Relaxed crystal structures

TmNi4P2 (P42/mnm), relaxed in r2SCAN:
{"group": "P4_2/mnm", "cell": {"a": 7.014, "c": 3.549}, "sites": [["Tm", "2a", 0, 0, 0], ["Ni", "8i", 0.1654, 0.5831, 0], ["P", "4f", 0.2795, 0.2795, 0]]}

LaCu4P2 (P42/mnm), relaxed in LDA:
{"group": "P4_2/mnm", "cell": {"a": 7.245, "c": 3.796}, "sites": [["La", "2a", 0, 0, 0], ["Cu", "8i", 0.1595, 0.5838, 0], ["P", "4f", 0.2834, 0.2834, 0]]}

LaCu4P2 (R-3m), relaxed in LDA:
{"group": "R-3m", "cell": {"a": 3.954, "c": 22.401}, "sites": [["La", "3a", 0, 0, 0], ["Cu", "6c", 0, 0, 0.4349], ["Cu", "6c", 0, 0, 0.1459], ["P", "6c", 0, 0, 0.2481]]}

NdCu4P2 (R-3m), relaxed in r2SCAN:
{"group": "R-3m", "cell": {"a": 4.003, "c": 22.471}, "sites": [["Nd", "3a", 0, 0, 0], ["Cu", "6c", 0, 0, 0.4334], ["Cu", "6c", 0, 0, 0.1467], ["P", "6c", 0, 0, 0.2498]]}

ScCu4P2 (P42/mnm), relaxed in LDA:
{"group": "P4_2/mnm", "cell": {"a": 6.957, "c": 3.637}, "sites": [["Sc", "2a", 0, 0, 0], ["Cu", "8i", 0.164, 0.5872, 0], ["P", "4f", 0.2906, 0.2906, 0]]}

SmNi4P2 (Pnnm), relaxed in LDA:
{"group": "Pnnm", "cell": {"a": 10.472, "b": 13.815, "c": 3.656}, "sites": [["Sm", "2a", 0, 0, 0], ["Sm", "4g", 0.1205, 0.2771, 0], ["Ni", "4g", 0.0734, 0.563, 0], ["Ni", "4g", 0.1795, 0.715, 0], ["Ni", "4g", 0.2523, 0.0855, 0], ["Ni", "4g", 0.2745, 0.4621, 0], ["Ni", "4g", 0.4022, 0.9411, 0], ["Ni", "4g", 0.43, 0.3218, 0], ["P", "4g", 0.2063, 0.8712, 0], ["P", "4g", 0.3607, 0.6176, 0], ["P", "4g", 0.4326, 0.1581, 0]]}
